Relaxed surfaces of Sc2CuGa8 (P4/mmm)

Miller indices refer to the conventional cell with roughly a = 4.1 Å, c = 10.9 Å. A slab's termination, or an adsorbate's site, needn't be the most stable one. Unless it was free, the lattice is the bulk crystal's, which may come from another functional.

A (113) slab (5 Cu, 40 Ga and 10 Sc atoms), relaxed in r2SCAN:
55
Lattice="5.9071 0 0 2.9536 13.7744 0 0 0 24.4701" pbc="T T F"
Ga 4.399 13.75 7.28
Ga 7.415 13.75 7.28
Ga 2.954 2.42 7.457
Ga 1.525 4.877 7.557
Ga 4.382 4.877 7.557
Sc 5.907 2.4 7.691
Ga 5.907 7.461 7.722
Ga 4.386 9.882 7.704
Ga 7.428 9.882 7.704
Cu 5.907 11.851 7.706
Sc 2.954 7.401 7.933
Ga 4.411 11.92 9.621
Ga 7.403 11.92 9.621
Ga 5.907 0.506 9.767
Sc 2.954 0.578 9.925
Ga 1.523 3.077 9.957
Ga 4.384 3.077 9.957
Cu 2.954 9.94 9.985
Ga 2.954 5.576 10.126
Sc 5.907 5.509 10.201
Ga 4.501 8.018 10.154
Ga 7.314 8.018 10.154
Ga 4.423 10.044 11.963
Ga 7.392 10.044 11.963
Ga 5.907 12.436 12.027
Sc 2.954 12.478 12.083
Ga 1.477 1.187 12.235
Ga 4.43 1.187 12.235
Cu 5.907 8.075 12.235
Sc 2.954 3.671 12.387
Ga 5.907 3.713 12.443
Ga 1.485 6.105 12.508
Ga 4.423 6.105 12.508
Ga 4.501 8.131 14.316
Ga 7.314 8.131 14.316
Ga 2.954 10.573 14.344
Sc 5.907 10.64 14.269
Sc 5.907 1.797 14.545
Cu 2.954 6.209 14.485
Ga 4.384 13.072 14.514
Ga 7.43 13.072 14.514
Ga 2.954 1.869 14.703
Ga 1.496 4.229 14.849
Ga 4.411 4.229 14.849
Sc 2.954 8.748 16.537
Ga 5.907 8.688 16.748
Cu 5.907 4.298 16.765
Ga 1.521 6.267 16.766
Ga 4.386 6.267 16.766
Sc 5.907 13.749 16.779
Ga 4.382 11.272 16.913
Ga 7.432 11.272 16.913
Ga 2.954 13.729 17.013
Ga 1.508 2.399 17.19
Ga 4.399 2.399 17.19

A (112) slab (8 Cu, 64 Ga and 16 Sc atoms), relaxed in r2SCAN:
88
Lattice="11.8143 0 0 0 12.0878 0 0 0 25.2075" pbc="T T F"
Ga 1.668 10.005 7.866
Ga 10.146 10.005 7.866
Cu 0 11.697 7.853
Ga 4.522 10.01 8.079
Ga 7.292 10.01 8.079
Ga 0 7.672 8.225
Ga 5.907 7.617 8.266
Sc 2.967 7.626 8.498
Sc 8.847 7.626 8.498
Ga 1.509 5.161 8.626
Ga 4.408 5.177 8.647
Ga 7.407 5.177 8.647
Ga 10.305 5.161 8.626
Ga 3.002 2.829 8.889
Ga 8.812 2.829 8.889
Ga 4.514 0.401 9.083
Ga 7.3 0.401 9.083
Sc 0 2.777 9.126
Ga 1.695 0.508 9.182
Ga 10.119 0.508 9.182
Sc 5.907 2.824 9.189
Cu 3.031 10.667 10.075
Cu 8.784 10.667 10.075
Ga 1.422 8.763 10.51
Ga 10.392 8.763 10.51
Ga 4.502 8.709 10.602
Ga 7.312 8.709 10.602
Ga 2.952 6.342 10.994
Ga 8.862 6.342 10.994
Sc 0 6.288 11.078
Sc 5.907 6.254 11.155
Ga 1.531 3.862 11.267
Ga 4.367 3.854 11.296
Ga 7.447 3.854 11.296
Ga 10.284 3.862 11.267
Ga 0 1.331 11.496
Ga 5.907 1.342 11.565
Sc 2.964 1.366 11.671
Sc 8.851 1.366 11.671
Ga 1.493 11.081 11.92
Ga 10.321 11.081 11.92
Ga 4.451 11.067 11.988
Ga 7.363 11.067 11.988
Cu 0 9.221 12.545
Cu 5.907 9.182 12.663
Ga 1.456 7.335 13.219
Ga 10.358 7.335 13.219
Ga 4.414 7.321 13.287
Ga 7.401 7.321 13.287
Sc 2.943 4.948 13.537
Sc 8.871 4.948 13.537
Ga 0 4.973 13.643
Ga 5.907 4.983 13.712
Ga 1.54 2.46 13.912
Ga 4.376 2.452 13.94
Ga 7.438 2.452 13.94
Ga 10.274 2.46 13.912
Sc 5.907 0.026 14.129
Sc 0 0.06 14.052
Ga 2.955 12.06 14.213
Ga 8.859 12.06 14.213
Ga 1.405 9.693 14.606
Ga 10.409 9.693 14.606
Ga 4.485 9.639 14.698
Ga 7.329 9.639 14.698
Cu 2.876 7.735 15.133
Cu 8.938 7.735 15.133
Sc 0 3.491 16.019
Ga 4.212 5.806 16.026
Ga 7.603 5.806 16.026
Sc 5.907 3.537 16.081
Ga 1.393 5.913 16.124
Ga 10.421 5.913 16.124
Ga 2.905 3.486 16.318
Ga 8.909 3.486 16.318
Ga 1.5 1.138 16.561
Ga 10.315 1.138 16.561
Ga 4.398 1.153 16.582
Ga 7.416 1.153 16.582
Sc 2.94 10.776 16.709
Sc 8.874 10.776 16.709
Ga 0 10.785 16.942
Ga 5.907 10.731 16.983
Ga 1.385 8.392 17.128
Ga 10.429 8.392 17.128
Ga 4.239 8.397 17.341
Ga 7.575 8.397 17.341
Cu 5.907 6.705 17.354
